Relaxed surfaces of Nb6MgLiScO11 (P3m1)

Miller indices refer to the conventional cell with roughly a = 6.1 Å, c = 7.5 Å. A slab's termination, or an adsorbate's site, needn't be the most stable one. Unless it was free, the lattice is the bulk crystal's, which may come from another functional.

A (0001) slab (2 Li, 2 Mg, 12 Nb, 22 O and 2 Sc atoms), relaxed in r2SCAN with the first 17 atoms held:
40
Lattice="6.0482 0 0 -3.0241 5.2379 0 0 0 29.5086" pbc="T T F"
Nb 0 1.619 11.848
Nb -1.622 4.429 11.848
Nb 1.622 4.429 11.848
O 0 3.492 13.056
O 1.386 0.8 13.154
O 4.662 0.8 13.154
O 3.024 3.638 13.154
Li 3.024 1.746 13.958
Sc 0 0 14.475
Mg 0 3.492 15.034
O 0 1.639 15.824
O -1.604 4.418 15.824
O 1.604 4.418 15.824
O 3.024 1.746 16.012
Nb 1.414 0.816 17.154
Nb 4.634 0.816 17.154
Nb 3.024 3.605 17.154
Mg 0 3.492 7.917
O 0 1.674 8.363
O -1.574 4.401 8.363
O 1.574 4.401 8.363
O 3.024 1.746 8.552
Nb 1.407 0.812 9.528
Nb 4.642 0.812 9.528
Nb 3.024 3.614 9.528
O -1.505 2.623 10.735
O 1.505 2.623 10.735
O 0 5.23 10.735
O 3.024 0.011 18.305
O 1.522 2.613 18.305
O 4.527 2.613 18.305
Nb 0 1.636 19.411
Nb -1.607 4.42 19.411
Nb 1.607 4.42 19.411
O 0 3.492 20.45
O 1.4 0.808 20.841
O 4.649 0.808 20.841
O 3.024 3.622 20.841
Li 3.024 1.746 20.949
Sc 0 0 21.909

A (11-20) slab (4 Li, 4 Mg, 24 Nb, 44 O and 4 Sc atoms), relaxed in r2SCAN:
80
Lattice="7.5839 0 0 0 10.4758 0 0 0 27.1925" pbc="T T F"
O 5.317 0.721 7.617
O 2.252 4.444 7.725
O 7.221 7.649 7.65
Nb 0.858 5.992 7.945
Nb 6.336 9.749 7.969
Sc 3.819 5.183 8.946
O 2.377 6.843 8.94
O 4.997 8.601 8.923
Mg 4.392 1.773 9.004
O 5.038 3.647 9.078
O 0.252 10.278 9.059
O 2.423 1.824 9.178
Nb 1.349 3.553 9.252
Li 3.122 8.595 9.263
Nb 6.435 7.1 9.399
Nb 6.469 4.46 10.259
O 7.566 2.579 10.435
O 5.003 6.09 10.445
O 2.574 4.498 10.475
Nb 1.186 6.043 10.539
Nb 1.191 0.791 10.611
Nb 6.429 9.629 10.632
O 5.098 0.839 10.675
O 2.474 9.645 10.737
O 0.061 7.845 10.773
Nb 6.495 1.646 12.001
O 5.464 3.553 11.97
Sc 3.812 0.026 12.082
O 2.486 1.621 12.056
Li 3.394 3.49 12.058
O 0.02 5.258 12.089
O 2.394 7.029 12.127
Mg 4.355 6.988 12.137
O 5.162 8.831 12.146
Nb 1.204 8.892 12.203
Nb 1.174 0.864 13.457
O 5.169 0.851 13.47
O 0.038 2.661 13.505
O 2.508 9.727 13.528
Nb 6.503 4.463 13.64
Nb 6.503 9.701 13.553
O 2.508 4.489 13.665
Nb 1.174 6.102 13.735
O 5.169 6.089 13.723
O 0.038 7.899 13.687
O 5.162 3.593 15.047
Nb 1.204 3.654 14.99
O 0.02 0.021 15.104
Mg 4.355 1.75 15.055
O 2.394 1.791 15.066
Sc 3.812 5.264 15.11
O 2.486 6.859 15.136
Li 3.394 8.728 15.134
Nb 6.495 6.884 15.192
O 5.464 8.791 15.223
O 0.061 2.607 16.42
O 2.474 4.407 16.455
O 5.098 6.077 16.517
Nb 6.429 4.391 16.561
Nb 1.191 6.029 16.581
Nb 1.186 0.805 16.654
O 5.003 0.852 16.747
O 2.574 9.736 16.717
O 7.566 7.817 16.758
Nb 6.469 9.698 16.933
Nb 6.435 1.862 17.794
Li 3.122 3.357 17.929
Nb 1.349 8.791 17.941
O 2.423 7.062 18.014
O 0.252 5.04 18.133
O 5.038 8.885 18.115
Mg 4.392 7.011 18.188
Sc 3.819 10.421 18.246
O 2.377 1.605 18.253
O 4.997 3.363 18.27
Nb 0.858 0.754 19.248
Nb 6.336 4.512 19.224
O 7.221 2.411 19.542
O 2.252 9.682 19.468
O 5.317 5.959 19.575

A (0001) slab (4 Li, 4 Mg, 24 Nb, 44 O and 4 Sc atoms), relaxed in r2SCAN with the first 34 atoms held:
80
Lattice="6.0482 0 0 0 10.4758 0 0 0 30.0678" pbc="T T F"
Nb 0 1.619 12.408
Nb 1.622 4.429 12.408
Nb 4.426 4.429 12.408
Nb 3.024 6.857 12.408
Nb 1.402 9.666 12.408
Nb 4.646 9.666 12.408
O 0 3.492 13.615
O 3.024 8.73 13.615
O 1.386 0.8 13.713
O 4.662 0.8 13.713
O 3.024 3.638 13.713
O 1.638 6.038 13.713
O 4.41 6.038 13.713
O 0 8.876 13.713
Li 3.024 1.746 14.517
Li 0 6.984 14.517
Sc 0 0 15.034
Sc 3.024 5.238 15.034
Mg 0 3.492 15.593
Mg 3.024 8.73 15.593
O 0 1.639 16.383
O 1.604 4.418 16.383
O 4.444 4.418 16.383
O 3.024 6.877 16.383
O 1.42 9.656 16.383
O 4.628 9.656 16.383
O 3.024 1.746 16.571
O 0 6.984 16.571
Nb 1.414 0.816 17.714
Nb 4.634 0.816 17.714
Nb 3.024 3.605 17.714
Nb 1.61 6.054 17.714
Nb 4.438 6.054 17.714
Nb 0 8.843 17.714
Sc 0 10.466 7.651
Mg 3.024 8.655 8.376
Mg 0 3.557 8.464
O 0 1.655 8.656
O 1.426 9.641 8.674
O 4.622 9.641 8.674
O 1.588 4.401 8.9
O 4.46 4.401 8.9
O 3.024 6.893 8.912
O 3.024 1.706 9.091
O 0 7.013 9.086
Nb 3.024 3.629 10.084
Nb 1.625 6.033 10.093
Nb 4.423 6.033 10.093
Nb 1.426 0.826 10.155
Nb 4.622 0.826 10.155
Nb 0 8.803 10.166
O 3.024 10.459 11.23
O 1.496 2.603 11.261
O 4.552 2.603 11.261
O 0 5.228 11.286
O 1.51 7.877 11.264
O 4.538 7.877 11.264
O 3.024 0.002 18.798
O 1.517 2.654 18.821
O 4.531 2.654 18.821
O 1.519 7.83 18.823
O 4.529 7.83 18.823
O 0 5.256 18.867
Nb 3.024 6.913 19.948
Nb 1.601 4.407 19.963
Nb 4.447 4.407 19.963
Nb 0 1.623 20.095
Nb 1.397 9.692 20.065
Nb 4.651 9.692 20.065
O 0 3.536 21.028
O 3.024 8.715 21.006
O 0 8.769 21.136
O 1.476 0.88 21.155
O 4.572 0.88 21.155
O 3.024 3.67 21.393
O 1.648 6.042 21.379
O 4.401 6.042 21.379
Li 0 7.009 21.52
Li 3.024 1.72 21.616
Sc 3.024 5.266 22.476

A (01-11) slab (3 Li, 3 Mg, 18 Nb, 33 O and 3 Sc atoms), relaxed in r2SCAN with the first 20 atoms held:
60
Lattice="6.0482 0 0 -3.0241 9.2169 0 0 0 26.9054" pbc="T T F"
Li 3.024 7.643 11.76
Nb 3.024 2.976 12.723
O 1.604 1.42 12.81
O 4.444 1.42 12.81
O 1.512 4.468 12.892
O 4.536 4.468 12.892
Sc 0 9.061 12.903
O -1.386 7.519 12.995
O 1.386 7.519 12.995
Nb 0 5.98 13.063
Mg 0 1.296 14.021
O 3.024 3.093 14.902
Nb -1.414 4.561 15.018
Nb 1.414 4.561 15.018
O 3.024 5.956 15.046
O 0 8.883 14.97
O 0 2.999 15.097
Nb -1.402 7.36 15.061
Nb 1.402 7.36 15.061
O 3.024 8.885 15.146
Li 0 3.345 8.482
O -1.713 7.761 8.533
O 1.713 7.761 8.533
O 1.401 1.506 8.574
O 4.648 1.506 8.574
O 1.655 4.497 8.602
O 4.393 4.497 8.602
Sc 3.024 6.132 8.638
Nb 0 0.012 8.751
Nb 3.024 2.924 8.752
Mg 0 7.545 9.616
O 0 0.07 10.623
O 0 2.993 10.641
O 3.024 5.964 10.602
Nb 1.654 1.612 10.72
Nb 4.394 1.612 10.72
Nb 1.642 4.374 10.742
Nb 4.406 4.374 10.742
O 0 5.881 10.791
O 0 9.199 10.782
Li 3.024 1.441 16.005
Nb 0 5.958 16.997
Sc 0 2.907 17.214
O -1.439 4.415 17.202
O 1.439 4.415 17.202
O -1.515 7.447 17.215
O 1.515 7.447 17.215
O 1.4 1.32 17.251
O 4.648 1.32 17.251
Nb 3.024 8.984 17.336
Mg 3.024 4.333 18.464
O 0 6.349 19.134
Nb 1.458 1.109 19.235
Nb 4.59 1.109 19.235
Nb -1.602 7.626 19.243
Nb 1.602 7.626 19.243
O 3.024 2.525 19.287
O 0 2.425 19.498
O 3.024 6.308 19.68
O 0 8.964 19.817

A (10-10) slab (2 Li, 2 Mg, 12 Nb, 22 O and 2 Sc atoms), relaxed in r2SCAN with the first 18 atoms held:
40
Lattice="6.0482 0 0 0 7.5839 0 0 0 25.3758" pbc="T T F"
Nb 1.622 1.15 10.878
Nb 4.426 1.15 10.878
O 1.604 5.126 10.888
O 4.444 5.126 10.888
O 3.024 2.456 11.669
Nb 3.024 6.456 11.701
O 0 2.357 11.815
Mg 0 4.335 11.815
O 1.512 0.004 12.688
O 4.536 0.004 12.688
Li 3.024 3.259 13.561
O 3.024 5.314 13.561
Nb 0 1.15 13.688
O 0 5.126 13.667
O 1.386 2.456 14.507
O 4.662 2.456 14.507
Nb 1.414 6.456 14.49
Nb 4.634 6.456 14.49
O 4.35 0.039 7.515
Nb 3.141 1.187 8.464
O 2.979 5.152 8.524
O 0.019 5.338 8.507
Li 0.05 3.445 8.588
Nb 4.41 6.464 9.123
O 1.628 2.48 9.249
O 4.459 2.467 9.272
Nb 1.532 6.369 9.315
Sc 3.042 3.799 10.042
O 6.039 0.018 10.084
Sc 0.026 3.757 15.288
O 3.014 7.571 15.32
Nb 4.589 1.207 16.067
O 1.448 5.092 16.12
O 4.64 5.093 16.145
Nb 1.382 1.128 16.237
Mg 3.054 4.137 16.637
O 3.051 2.284 16.937
O 6.015 2.46 16.865
Nb 0.117 6.437 16.915
O 1.362 7.532 17.855
